Relaxed point defects in Be2CdMgS4 (P21)

Each is one defect in a periodic cell, named by the atoms that it adds and removes. Nearby atoms may have rearranged, and its site needn't be the most stable one. Unless it was free, the lattice is the bulk crystal's, which may come from another functional.

P in place of one S atom (Be16Cd8Mg8PS31, charge +1), loosely relaxed in r2SCAN:
64
Lattice="-6.4025 6.1253 7.5963 6.4025 6.1253 -7.5963 -6.4134 6.1253 -7.6054" pbc="T T T"
S -0.726 11.667 -12.605
S -3.49 11.312 -10.63
Be -3.677 9.199 -10.46
Be -3.669 15.338 -10.486
Be 2.743 9.13 -10.429
S 0.686 8.585 -10.222
S -2.547 8.571 -8.737
S -2.562 14.658 -8.735
Be -0.498 9.176 -8.566
Mg -2.65 12.183 -8.515
S -0.405 11.296 -8.368
S -6.044 8.19 -6.988
S -5.993 14.337 -6.863
S 0.322 8.257 -6.846
Mg -3.863 9.166 -6.755
Be -5.952 6.091 -6.684
Be 0.448 6.143 -6.658
Mg 2.601 9.169 -6.673
Be -5.942 12.229 -6.667
Mg -3.814 15.283 -6.671
S -3.896 5.474 -6.508
S 2.486 5.525 -6.475
S -3.896 11.592 -6.464
S -0.738 5.634 -4.987
S -7.138 11.71 -5.002
S -0.706 11.713 -5.007
Be -2.815 6.009 -4.773
Be 3.659 6.133 -4.769
Cd -6.948 9.187 -4.833
Be -2.736 12.27 -4.794
Cd -0.57 9.225 -4.706
Cd -7.005 15.28 -4.741
S 3.52 8.26 -4.59
S -2.914 14.362 -4.609
S -3.227 8.168 -4.529
P -5.079 8.434 -3.313
S -3.442 5.086 -3.022
S -9.902 11.312 -3.04
S -3.376 11.416 -2.963
Cd -5.797 6.063 -2.889
Cd 0.579 6.094 -2.856
Cd -5.793 12.18 -2.931
S 0.677 2.54 -2.679
S 0.696 8.627 -2.634
Be -3.4 9.402 -2.615
S -2.547 2.445 -1.11
Be -0.503 3.056 -0.992
S -2.425 8.551 -1.041
Mg -9.071 12.256 -0.951
Mg -2.639 6.078 -0.937
Be -0.413 9.175 -0.906
S -6.824 11.295 -0.753
Mg -2.57 12.282 -0.836
S -0.4 5.166 -0.732
S -0.37 11.278 -0.75
Be -7.194 9.315 -0.554
S -5.99 8.245 0.649
Be -5.94 6.094 0.896
Mg -3.759 9.212 0.926
S -3.907 5.5 1.097
Be -2.773 6.132 2.809
Cd -6.993 9.217 2.831
S -2.947 8.242 3.003
Cd -5.83 6.145 4.725

P in place of one S atom (Be16Cd8Mg8PS31, charge +3), loosely relaxed in r2SCAN:
64
Lattice="-6.4025 6.1253 7.5963 6.4025 6.1253 -7.5963 -6.4134 6.1253 -7.6054" pbc="T T T"
S -0.661 11.722 -12.529
S -3.417 11.302 -10.613
Be 2.616 9.237 -10.485
Be -3.473 9.202 -10.418
Be -3.634 15.265 -10.398
S 0.636 8.648 -10.266
S -2.43 8.531 -8.735
S 3.606 8.679 -8.705
Be -0.431 9.171 -8.526
Mg -2.596 12.183 -8.485
S -0.371 11.273 -8.279
P -5.925 8.184 -8.065
S 0.371 8.189 -6.854
S -5.973 14.361 -6.863
Mg -3.721 9.109 -6.761
Mg -3.7 15.202 -6.706
Be 0.494 6.089 -6.639
Mg 2.507 9.233 -6.59
Be -5.904 12.218 -6.638
S -3.789 5.415 -6.466
S 2.55 5.486 -6.464
S -3.908 11.545 -6.482
Be -5.77 5.663 -6.438
S -7.077 11.714 -4.973
S -0.754 11.669 -4.986
S -0.679 5.577 -4.937
Be 3.661 6.111 -4.78
Cd -0.685 9.132 -4.784
Be -2.732 6.117 -4.724
Be -2.8 12.22 -4.748
Cd -7.035 15.276 -4.745
S -3.034 8.217 -4.614
S 3.474 8.218 -4.591
S -2.968 14.332 -4.553
Cd -7.167 9.336 -4.321
S -3.488 5.191 -3.026
S -9.782 11.256 -2.996
S -3.438 11.301 -2.97
Cd 0.676 6.119 -2.902
Cd -5.818 6.086 -2.786
Be -3.641 9.203 -2.841
Cd -5.785 12.258 -2.823
S 0.679 8.705 -2.648
S 0.884 2.463 -2.527
S -5.656 8.6 -2.534
S -8.888 8.5 -1.136
S -2.518 8.596 -1.102
Be -0.494 8.588 -1.011
Be -1.013 3.399 -0.886
Mg -2.776 6.146 -0.901
Be -6.858 9.162 -0.872
Mg -8.962 12.222 -0.915
Mg -2.736 12.367 -0.895
S -0.485 5.337 -0.756
S -6.764 11.266 -0.707
S -0.224 12.302 -0.615
S -6.014 8.229 0.808
Mg -3.793 9.177 0.946
Be -5.941 6.114 0.972
S -3.9 5.525 1.182
Be -2.716 6.127 2.835
Cd -7.097 9.207 2.85
S -2.932 8.231 3.016
Cd -5.673 5.977 4.501

P in place of one S atom (Be16Cd8Mg8PS31, charge +2, atomic moments summing to 0.5 μB), loosely relaxed in r2SCAN:
64
Lattice="-6.4025 6.1253 7.5963 6.4025 6.1253 -7.5963 -6.4134 6.1253 -7.6054" pbc="T T T"
S -0.756 11.659 -12.643
S -3.488 11.305 -10.633
Be -3.669 9.193 -10.463
Be -3.673 15.341 -10.458
Be 2.741 9.158 -10.419
S 0.686 8.627 -10.22
S -2.53 8.566 -8.755
S -2.557 14.658 -8.73
Be -0.501 9.196 -8.559
Mg -2.66 12.196 -8.519
S -0.407 11.325 -8.357
S -6.016 8.178 -6.987
S -6.003 14.323 -6.852
S 0.31 8.257 -6.848
Mg -3.846 9.199 -6.814
Be -5.948 6.073 -6.705
Be 0.438 6.14 -6.651
Mg 2.58 9.164 -6.683
Be -5.93 12.217 -6.651
Mg -3.819 15.267 -6.67
S -3.906 5.461 -6.506
S 2.474 5.53 -6.48
S -3.888 11.605 -6.46
S -0.743 5.628 -4.975
S -7.111 11.675 -4.96
S -0.709 11.738 -5.002
Cd -7.05 9.161 -4.931
Be -2.804 5.985 -4.806
Be 3.623 6.123 -4.777
Be -2.74 12.288 -4.789
Cd -0.466 9.274 -4.702
Cd -7.018 15.257 -4.748
S -3.181 8.192 -4.565
S 3.481 8.247 -4.58
S -2.92 14.383 -4.594
P -4.969 8.425 -3.413
S -3.474 5.154 -3.011
Cd -5.876 5.903 -2.959
S -9.906 11.305 -3.028
S -3.4 11.415 -2.967
Cd -5.801 12.229 -2.884
Cd 0.578 6.086 -2.847
S 0.685 2.54 -2.669
S 0.703 8.616 -2.609
Be -3.341 9.417 -2.602
S -2.544 2.459 -1.108
Be -0.501 3.057 -0.992
S -2.43 8.542 -1.029
Mg -2.627 6.073 -0.896
Be -0.414 9.171 -0.896
Mg -9.075 12.253 -0.946
S -0.382 11.275 -0.757
Mg -2.578 12.29 -0.838
S -0.395 5.156 -0.711
S -6.829 11.301 -0.743
Be -7.202 9.324 -0.536
S -5.98 8.257 0.649
Be -5.93 6.119 0.911
Mg -3.758 9.22 0.941
S -3.905 5.49 1.116
Be -2.775 6.113 2.829
Cd -6.985 9.208 2.839
S -2.946 8.224 3.004
Cd -5.824 6.15 4.729

P in place of one S atom (Be40Cd20Mg20PS79, charge -1), relaxed in r2SCAN:
160
Lattice="-0.0109 0 -15.2017 -6.4025 12.2506 7.5963 12.8105 6.1253 -7.5917" pbc="T T T"
Be 10.059 6.125 -19.965
S 9.866 8.236 -19.787
S 9.326 5.172 -18.207
S 9.325 11.305 -18.217
Cd 6.989 6.118 -18.057
Be 9.155 9.175 -18.031
S 7.085 8.644 -17.826
S 3.867 2.429 -16.312
S 10.246 8.559 -16.296
Be 5.916 3.05 -16.142
Mg 3.761 6.09 -16.11
Mg 10.207 6.115 -16.12
Be 5.915 9.177 -16.144
S 5.998 5.171 -15.928
S 5.991 11.298 -15.926
S 0.36 2.108 -14.477
S 6.787 8.233 -14.477
S 6.794 14.357 -14.471
Mg 2.591 3.023 -14.262
Be 6.882 6.114 -14.263
Mg 2.618 9.163 -14.293
Mg 9.019 9.162 -14.276
Be 6.868 12.241 -14.255
S 2.508 5.486 -14.079
S 8.929 5.49 -14.086
S 2.509 11.608 -14.087
S 8.909 11.611 -14.072
S -0.732 5.597 -12.608
S 5.714 5.581 -12.582
S 5.694 11.699 -12.572
S 5.694 17.81 -12.577
Be 3.654 6.13 -12.373
Be 10.051 6.122 -12.366
Be 3.637 12.241 -12.37
Cd 5.824 3.054 -12.348
Cd -0.588 9.148 -12.333
Cd 5.812 9.176 -12.343
Cd 5.821 15.312 -12.327
S 3.506 2.112 -12.193
Cd -0.532 3.03 -12.246
S 3.464 8.248 -12.193
S 9.869 8.24 -12.175
S 3.473 14.357 -12.181
S 2.968 5.206 -10.62
S 9.329 5.179 -10.607
S 2.906 11.293 -10.618
S 9.321 11.299 -10.607
Cd 0.568 6.003 -10.471
Cd 6.98 6.11 -10.455
Cd 0.561 12.238 -10.467
Cd 6.979 12.237 -10.454
Be 2.752 3.065 -10.426
Be 2.725 9.169 -10.43
Be 9.147 9.18 -10.421
Be 2.743 15.306 -10.43
P 0.719 2.564 -10.182
S 0.685 8.59 -10.226
S 7.09 8.638 -10.225
S 0.682 14.765 -10.236
S 7.1 14.752 -10.219
S 3.925 2.434 -8.71
S 3.875 8.548 -8.72
S 10.28 8.548 -8.716
S -2.538 8.557 -8.725
S 3.876 14.661 -8.722
Be -0.482 9.168 -8.554
Be -0.494 3.058 -8.544
Be 5.945 3.051 -8.528
Mg -2.65 6.108 -8.518
Mg 3.772 6.095 -8.512
Mg 10.18 6.103 -8.505
Be 5.919 9.175 -8.539
Mg -2.645 12.232 -8.518
Mg 3.759 12.217 -8.52
Be 5.924 15.299 -8.537
S -0.434 5.201 -8.29
S 6.013 5.174 -8.317
S -0.411 11.294 -8.332
S 5.991 11.292 -8.323
S 6.009 17.395 -8.325
S 0.392 8.246 -6.872
S 6.809 8.238 -6.878
S 6.805 14.349 -6.874
S 0.409 14.359 -6.887
S 0.366 2.101 -6.847
Mg 2.6 3.024 -6.723
Be 0.46 6.128 -6.652
Be 6.885 6.119 -6.655
Mg -3.787 9.17 -6.689
Mg 2.626 9.159 -6.687
Mg 9.052 9.161 -6.666
Be -5.953 12.246 -6.659
Be 0.471 12.239 -6.665
Be 6.874 12.234 -6.657
Mg 2.635 15.296 -6.692
S 2.511 5.483 -6.482
S 8.927 5.487 -6.476
S -3.895 11.615 -6.49
S 2.518 11.607 -6.48
S 8.915 11.61 -6.48
S -0.708 5.584 -4.963
S 5.707 5.581 -4.972
S -0.699 11.704 -4.983
S 5.701 11.701 -4.97
S 5.701 17.823 -4.964
Cd 5.811 3.054 -4.752
Be -2.764 6.12 -4.772
Be 3.647 6.117 -4.776
Be -2.762 12.245 -4.768
Be 3.648 12.247 -4.769
Cd -0.588 3.055 -4.734
Cd -0.599 9.183 -4.742
Cd 5.825 9.172 -4.747
Cd 5.826 15.303 -4.748
S 3.468 2.12 -4.597
S -2.938 8.234 -4.594
S 3.474 8.241 -4.587
S 3.477 14.366 -4.588
S 2.926 5.18 -3.015
S -3.488 11.279 -3.033
S 2.917 11.306 -3.014
Cd 0.577 6.117 -2.853
Cd 0.564 12.249 -2.857
Cd 6.996 12.24 -2.857
Cd -5.818 12.375 -2.857
Be 2.752 3.057 -2.831
Be -3.657 9.184 -2.838
Be 2.747 9.185 -2.832
Be 2.756 15.311 -2.83
S 0.697 2.521 -2.622
S 0.692 8.646 -2.63
S 0.709 14.771 -2.628
S 7.101 14.765 -2.625
S -2.524 8.542 -1.124
S 3.879 8.545 -1.123
S 3.888 14.674 -1.118
Mg -2.667 12.246 -0.952
Be -0.478 3.047 -0.935
Mg -2.637 6.096 -0.914
Be -0.483 9.189 -0.945
Mg 3.771 12.229 -0.916
Be 5.933 15.302 -0.937
S -0.404 5.172 -0.728
S -0.423 11.308 -0.729
S 6.006 17.418 -0.727
S 0.399 8.246 0.715
S 0.425 14.358 0.731
Be 0.465 6.122 0.943
Mg -3.779 9.176 0.899
Be -5.947 12.233 0.928
Be 0.469 12.238 0.937
Mg 2.65 15.294 0.924
S -3.888 11.618 1.107
S -0.703 11.689 2.619
Be -2.753 6.131 2.817
Be -2.758 12.25 2.817
S -2.941 8.254 3.004
S -3.48 11.311 4.579
Cd -5.826 12.251 4.739
Be -3.656 9.192 4.763

P in place of one S atom (Be40Cd20Mg20PS79, atomic moments summing to 0.6 μB), relaxed in r2SCAN:
160
Lattice="-0.0109 0 -15.2017 -6.4025 12.2506 7.5963 12.8105 6.1253 -7.5917" pbc="T T T"
Be 10.034 6.108 -19.968
S 9.84 8.229 -19.768
S 9.316 5.178 -18.206
S 9.305 11.31 -18.205
Cd 6.97 6.117 -18.056
Be 9.117 9.194 -18.014
S 7.071 8.644 -17.824
S 3.868 2.427 -16.314
S 10.235 8.573 -16.297
Be 5.917 3.055 -16.139
Mg 3.76 6.104 -16.109
Mg 10.187 6.117 -16.116
Be 5.906 9.182 -16.138
S 5.992 5.174 -15.922
S 5.992 11.302 -15.921
S 0.391 2.106 -14.465
S 6.78 8.236 -14.471
S 6.802 14.365 -14.479
Mg 2.627 3.036 -14.265
Be 6.873 6.117 -14.258
Mg 2.614 9.16 -14.282
Mg 9 9.177 -14.267
Be 6.866 12.248 -14.253
S 2.521 5.484 -14.07
S 8.923 5.495 -14.085
S 2.513 11.608 -14.077
S 8.909 11.621 -14.063
S 5.712 5.581 -12.568
S 5.696 11.709 -12.569
S 5.673 17.794 -12.613
S -0.698 5.527 -12.546
Be 3.656 6.127 -12.362
Be 10.058 6.129 -12.378
Be 3.641 12.247 -12.365
Cd -0.616 2.972 -12.3
Cd 5.836 3.056 -12.341
Cd -0.587 9.189 -12.335
Cd 5.808 9.185 -12.336
Cd 5.821 15.284 -12.334
S 3.498 2.125 -12.174
S 3.467 8.243 -12.179
S 9.89 8.248 -12.186
S 3.47 14.364 -12.177
S 2.941 5.191 -10.602
S 9.344 5.186 -10.617
S 2.915 11.307 -10.61
S 9.336 11.305 -10.604
Cd 6.996 6.118 -10.454
Cd 0.569 12.247 -10.459
Cd 6.987 12.237 -10.454
Be 2.824 3.061 -10.378
Cd 0.585 6.114 -10.435
Be 2.744 9.189 -10.424
Be 9.162 9.188 -10.425
Be 2.742 15.31 -10.425
S 0.69 8.644 -10.219
S 7.104 8.644 -10.227
S 0.683 14.77 -10.23
S 7.105 14.76 -10.226
P 0.752 2.549 -10.111
S 3.949 2.419 -8.692
S 10.287 8.55 -8.711
S -2.538 8.577 -8.719
S 3.884 8.559 -8.716
S 3.882 14.677 -8.72
Be 5.93 15.312 -8.552
Be 5.97 3.057 -8.526
Be -0.581 3.166 -8.536
Mg -2.688 6.139 -8.515
Mg 3.786 6.114 -8.505
Mg 10.18 6.102 -8.51
Be -0.484 9.187 -8.536
Be 5.932 9.183 -8.539
Mg -2.643 12.23 -8.521
Mg 3.772 12.23 -8.513
S 6.017 17.432 -8.369
S -0.457 5.249 -8.298
S 6.017 5.177 -8.32
S -0.41 11.307 -8.325
S 6.005 11.302 -8.321
S 0.396 2.126 -6.939
S 6.803 8.239 -6.871
S 0.396 8.257 -6.864
S 0.404 14.366 -6.883
S 6.808 14.37 -6.88
Mg 2.634 3.048 -6.705
Be 6.881 6.121 -6.655
Mg -3.783 9.18 -6.68
Mg 2.631 9.176 -6.683
Mg 9.033 9.17 -6.68
Be -5.942 12.235 -6.674
Be 0.472 12.248 -6.66
Be 6.882 12.249 -6.656
Mg 2.634 15.298 -6.689
Be 0.464 6.146 -6.643
S 2.51 5.494 -6.486
S 8.923 5.488 -6.48
S -3.89 11.624 -6.483
S 2.519 11.62 -6.48
S 8.931 11.615 -6.47
S -0.698 5.581 -4.965
S 5.701 5.581 -4.975
S -0.697 11.714 -4.974
S 5.702 11.711 -4.977
S 5.713 17.847 -4.999
Cd -0.572 3.053 -4.753
Be -2.756 6.126 -4.768
Be 3.645 6.125 -4.77
Be -2.753 12.255 -4.766
Be 3.649 12.257 -4.77
Cd 5.827 15.321 -4.752
Cd 5.819 3.057 -4.746
Cd -0.587 9.196 -4.73
Cd 5.812 9.185 -4.745
S 3.467 2.127 -4.592
S -2.926 8.244 -4.591
S 3.468 8.243 -4.584
S 3.484 14.377 -4.588
S 2.926 5.182 -3.011
S -3.492 11.302 -3.027
S 2.926 11.31 -3.014
Cd -5.84 12.322 -2.949
Cd 0.58 12.25 -2.853
Cd 6.97 12.252 -2.857
Be 2.753 3.064 -2.826
Cd 0.579 6.118 -2.846
Be -3.654 9.19 -2.838
Be 2.748 9.19 -2.828
Be 2.766 15.317 -2.831
S 0.698 2.517 -2.624
S 0.695 8.642 -2.62
S 0.719 14.773 -2.625
S 7.105 14.777 -2.632
S -2.522 8.554 -1.125
S 3.873 8.552 -1.115
S 3.892 14.68 -1.118
Be -0.481 3.055 -0.933
Mg -2.631 6.107 -0.912
Be -0.476 9.175 -0.933
Mg -2.635 12.223 -0.931
Mg 3.77 12.23 -0.91
Be 5.936 15.307 -0.943
S -0.399 5.17 -0.713
S -0.399 11.297 -0.723
S 6.012 17.427 -0.739
S 0.393 8.219 0.74
S 0.43 14.363 0.734
Mg -3.767 9.169 0.91
Be -5.931 12.242 0.893
Be 0.481 12.243 0.942
Mg 2.654 15.294 0.924
Be 0.481 6.095 0.962
S -3.887 11.619 1.106
S -0.7 11.713 2.622
Be -2.747 6.113 2.839
Be -2.757 12.258 2.818
S -2.916 8.238 3.014
S -3.474 11.313 4.574
Cd -5.821 12.243 4.72
Be -3.65 9.195 4.763
